Relaxed structures: Fm-3m Co2MnGa(110) on Fm-3m Al(110)

1 cell of Co2MnGa(110) on 2 of Al(110), with [1-10] along [001]; the film is strained by −0.6% and −0.6% in the plane and +0.7% along its normal. The learned potential PET-MAD placed the film on the substrate, for up to three pairs of terminations. DFT then relaxed up to 6 Å on each side of the interface, with the rest of the substrate held and the rest of the film rigid, and the same atoms of each slab alone.

The interface (18 Al, 12 Co, 6 Ga and 6 Mn atoms), relaxed in r2SCAN+rVV10:
42
Lattice="0 3.9777 0 -5.6254 0 0 0 0 38.4" pbc="T T F"
Al -2.813 0.001 7.632
Al 0 0.001 7.632
Al -4.22 1.988 8.952
Al -1.407 1.988 8.952
Al -5.624 3.976 10.424
Al -2.812 3.976 10.424
Al -4.218 1.987 11.794
Al -1.405 1.987 11.794
Al -2.813 0 13.234
Al 0 0 13.234
Al -4.22 1.989 14.712
Al -1.404 1.989 14.712
Al -5.624 0 16.116
Al -2.811 0 16.127
Al -4.212 1.989 17.562
Al -1.41 1.989 17.562
Al -5.623 0 18.885
Al -2.811 0 18.915
Co -4.253 0.001 20.82
Co -1.368 0 20.82
Mn -2.81 1.989 20.762
Ga -5.623 1.989 20.888
Ga -2.81 0 22.847
Co -4.205 1.989 22.835
Co -1.416 1.989 22.835
Mn -5.623 0 22.88
Ga -5.623 1.99 24.85
Co -4.21 0.001 24.86
Co -1.411 0.001 24.86
Mn -2.81 1.99 24.859
Mn -5.623 0 26.864
Ga -2.81 0 26.864
Co -4.216 1.989 26.864
Co -1.404 1.989 26.864
Co -4.216 0 28.879
Co -1.404 0 28.879
Ga -5.623 1.989 28.879
Mn -2.81 1.989 28.879
Mn -5.623 0 30.893
Ga -2.81 0 30.893
Co -4.216 1.989 30.893
Co -1.404 1.989 30.893

The strained slab of Fm-3m Co2MnGa(110) alone (12 Co, 6 Ga and 6 Mn atoms), relaxed in r2SCAN+rVV10:
24
Lattice="0 3.9777 0 -5.6254 0 0 0 0 24" pbc="T T F"
Co -4.245 3.977 6.909
Co -1.372 3.977 6.909
Ga -5.622 1.988 7.005
Mn -2.809 1.988 7.02
Co -4.21 1.988 9
Co -1.408 1.988 9
Mn -5.622 3.977 8.969
Ga -2.809 3.977 8.971
Co -4.207 0 11
Co -1.411 0 11
Ga -5.622 1.989 11.002
Mn -2.809 1.989 11.008
Mn -5.622 0.001 13.007
Ga -2.809 0.001 13.007
Co -4.215 1.99 13.007
Co -1.403 1.99 13.007
Co -4.215 0.001 15.022
Co -1.403 0.001 15.022
Ga -5.622 1.99 15.022
Mn -2.809 1.99 15.022
Mn -5.622 0.001 17.036
Ga -2.809 0.001 17.036
Co -4.215 1.99 17.036
Co -1.403 1.99 17.036
